Relaxed structures: Pm-3m RuAl(100) on Fddd TiGe2(111)

8 cells of RuAl(100) on 3 of TiGe2(111), with [001] along [01-1]; the film is strained by +3.0% and −0.5% in the plane and −0.9% along its normal. The learned potential PET-MAD placed the film on the substrate, for up to three pairs of terminations. DFT then relaxed up to 6 Å on each side of the interface, with the rest of the substrate held and the rest of the film rigid, and the same atoms of each slab alone.

The interface (32 Al, 36 Ge, 32 Ru and 18 Ti atoms), relaxed in r2SCAN+rVV10:
118
Lattice="-3.7083 4.8769 0 -11.2106 -4.8769 0 0 0 35.84" pbc="T T F"
Ge -9.914 -2.243 6.764
Ge -8.649 2.634 6.764
Ge -3.676 2.634 6.764
Ge -12.187 0.472 7.406
Ge -7.214 0.472 7.406
Ge -2.241 0.472 7.406
Ti -12.339 -2.051 7.829
Ti -7.366 -2.051 7.829
Ti -6.101 2.826 7.829
Ti -14.79 -0.048 8.717
Ti -9.817 -0.048 8.717
Ti -4.844 -0.048 8.717
Ge -9.825 -2.67 9.213
Ge -8.561 2.207 9.213
Ge -3.588 2.207 9.213
Ge -12.342 -0.67 10.018
Ge -7.369 -0.67 10.018
Ge -2.396 -0.67 10.018
Ge -12.318 -3.287 10.367
Ge -11.053 1.59 10.367
Ge -6.08 1.59 10.367
Ge -9.859 -1.315 11.38
Ge -4.886 -1.315 11.38
Ge -3.622 3.562 11.38
Ti -9.869 -3.931 11.664
Ti -8.604 0.946 11.664
Ti -3.632 0.946 11.664
Ti -12.346 -1.982 12.566
Ti -7.405 -1.968 12.654
Ti -6.167 2.911 12.651
Ge -6.216 0.303 12.947
Ge -11.133 0.322 12.993
Ge -1.244 0.312 12.96
Ge -9.892 -2.64 13.94
Ge -3.741 2.185 13.915
Ge -8.658 2.236 13.956
Ge -13.62 -0.564 14.236
Ge -8.694 -0.366 14.609
Ge -3.673 -0.357 14.617
Ge -12.46 -3.212 15.114
Ge -6.159 1.704 15.059
Ge -7.485 -3.155 15.191
Ti -11.232 -0.994 15.54
Ti -6.163 -0.889 15.485
Ti -4.905 3.928 15.55
Ti -10.142 -4.065 16.227
Ge -3.792 -1.101 17.417
Ge -7.811 -0.371 17.532
Ti -9.803 1.983 17.541
Ge -3.291 3.22 17.534
Ti -5.55 1.472 17.552
Ge -10.202 -2.105 17.731
Ge -1.375 0.801 17.653
Ge -11.977 0.242 17.795
Ru -12.389 -1.916 18.925
Ru -5.768 -0.723 18.929
Ru -3.466 1.102 18.907
Ru -5.385 3.592 18.924
Ru -10.495 -4.349 18.962
Ru -8.119 -2.495 19.02
Ru -9.91 -0.1 19.011
Ru -7.649 1.726 18.959
Al -3.705 -1.002 20.525
Al -5.548 1.432 20.5
Al -9.73 2.062 20.543
Al -3.24 3.262 20.507
Al -10.254 -2.246 20.583
Al -7.848 -0.387 20.566
Al -12.095 0.212 20.573
Al -1.361 0.828 20.559
Ru -3.469 1.133 21.947
Ru -5.311 3.558 21.944
Ru -10.48 -4.369 21.983
Ru -8.126 -2.532 21.979
Ru -12.343 -1.923 21.961
Ru -5.783 -0.696 21.961
Ru -9.982 -0.082 21.962
Ru -7.638 1.744 21.958
Al -10.236 -2.219 23.445
Al -3.692 -1.003 23.441
Al -7.89 -0.391 23.444
Al -12.08 0.209 23.449
Al -1.372 0.82 23.444
Al -5.554 1.435 23.445
Al -9.736 2.045 23.448
Al -3.222 3.253 23.444
Ru -10.474 -4.358 24.917
Ru -8.135 -2.529 24.917
Ru -12.328 -1.92 24.917
Ru -5.796 -0.7 24.917
Ru -9.989 -0.091 24.917
Ru -3.457 1.128 24.917
Ru -7.65 1.738 24.917
Ru -5.311 3.567 24.917
Al -10.232 -2.225 26.347
Al -3.699 -1.006 26.347
Al -7.893 -0.396 26.347
Al -12.086 0.213 26.347
Al -1.36 0.823 26.347
Al -5.554 1.433 26.347
Al -9.747 2.042 26.347
Al -3.215 3.262 26.347
Ru -10.476 -4.361 27.907
Ru -8.137 -2.532 27.907
Ru -12.33 -1.922 27.907
Ru -5.798 -0.703 27.907
Ru -9.991 -0.093 27.907
Ru -3.459 1.126 27.907
Ru -7.652 1.735 27.907
Ru -5.313 3.564 27.907
Al -10.233 -2.224 29.14
Al -3.701 -1.005 29.14
Al -7.894 -0.395 29.14
Al -12.087 0.214 29.14
Al -1.362 0.824 29.14
Al -5.555 1.433 29.14
Al -9.748 2.043 29.14
Al -3.216 3.262 29.14

The strained slab of Pm-3m RuAl(100) alone (32 Al and 32 Ru atoms), relaxed in r2SCAN+rVV10:
64
Lattice="-3.7083 4.8769 0 -11.2106 -4.8769 0 0 0 24" pbc="T T F"
Ru -10.36 -3.979 6.982
Ru -8.046 -2.8 7.046
Ru -12.4 -2.303 7.002
Ru -5.769 -0.974 6.982
Ru -9.844 0.296 6.964
Ru -3.445 1.439 7.023
Ru -5.468 3.149 6.966
Ru -7.801 1.954 7.092
Al -10.196 -2.045 8.417
Al -7.858 -0.439 8.423
Al -12.057 0.062 8.434
Al -1.363 0.623 8.42
Al -3.233 3.432 8.412
Al -3.707 -0.869 8.474
Al -5.594 1.263 8.455
Al -9.783 2.083 8.634
Ru -10.452 -4.302 9.839
Ru -12.349 -1.988 9.832
Ru -8.176 -2.56 9.888
Ru -5.808 -0.701 9.929
Ru -9.963 -0.078 9.889
Ru -3.44 1.189 9.856
Ru -7.643 1.749 9.878
Ru -5.33 3.503 9.857
Al -12.089 0.172 11.347
Al -1.355 0.79 11.349
Al -3.214 3.295 11.348
Al -10.256 -2.215 11.368
Al -3.688 -0.985 11.358
Al -7.9 -0.403 11.368
Al -5.545 1.428 11.378
Al -9.754 2.036 11.392
Ru -10.476 -4.362 12.812
Ru -8.137 -2.533 12.812
Ru -12.33 -1.924 12.812
Ru -5.798 -0.705 12.812
Ru -9.991 -0.095 12.812
Ru -3.459 1.124 12.812
Ru -7.652 1.734 12.812
Ru -5.313 3.563 12.812
Al -10.234 -2.229 14.242
Al -3.701 -1.01 14.242
Al -7.895 -0.4 14.242
Al -12.088 0.209 14.242
Al -1.362 0.819 14.242
Al -5.556 1.429 14.242
Al -9.749 2.038 14.242
Al -3.216 3.257 14.242
Ru -10.478 -4.365 15.803
Ru -8.139 -2.536 15.803
Ru -12.332 -1.926 15.803
Ru -5.8 -0.707 15.803
Ru -9.993 -0.098 15.803
Ru -3.461 1.122 15.803
Ru -7.654 1.731 15.803
Ru -5.315 3.56 15.803
Al -10.235 -2.228 17.036
Al -3.703 -1.009 17.036
Al -7.896 -0.4 17.036
Al -12.089 0.21 17.036
Al -1.363 0.82 17.036
Al -5.557 1.429 17.036
Al -9.75 2.039 17.036
Al -3.218 3.258 17.036
